Relaxed structures: Fm-3m Al(100) on P4/mmm MnGa(001)

1 cell of Al(100) on 1 of MnGa(001), with [01-1] along [100]; the film is strained by −1.7% and −1.7% in the plane and +2.0% along its normal. The learned potential PET-MAD placed the film on the substrate, for up to three pairs of terminations. DFT then relaxed up to 6 Å on each side of the interface, with the rest of the substrate held and the rest of the film rigid, and the same atoms of each slab alone.

The interface (Al6Ga4Mn4), relaxed in r2SCAN+rVV10:
14
Lattice="2.7659 0 0 0 2.7659 0 0 0 38.4" pbc="T T F"
Ga 1.383 1.383 6.788
Mn 0 0 8.608
Ga 1.383 1.383 10.429
Mn 0 0 12.25
Ga 1.383 1.383 14.071
Mn 0 0 15.908
Ga 1.384 1.383 17.739
Mn 0.001 0 19.547
Al 1.384 1.384 21.371
Al 0.002 0.005 23.433
Al 1.386 1.391 25.452
Al 0.003 0.009 27.448
Al 1.384 1.391 29.491
Al 0.002 0.006 31.545

The strained slab of Fm-3m Al(100) alone (Al6), relaxed in r2SCAN+rVV10:
6
Lattice="2.7659 0 0 0 2.7659 0 0 0 24" pbc="T T F"
Al 1.386 1.392 7.093
Al 0.003 0.009 9.082
Al 1.386 1.392 11.008
Al 0.003 0.01 13.02
Al 1.383 1.391 15.062
Al 0.001 0.007 17.117
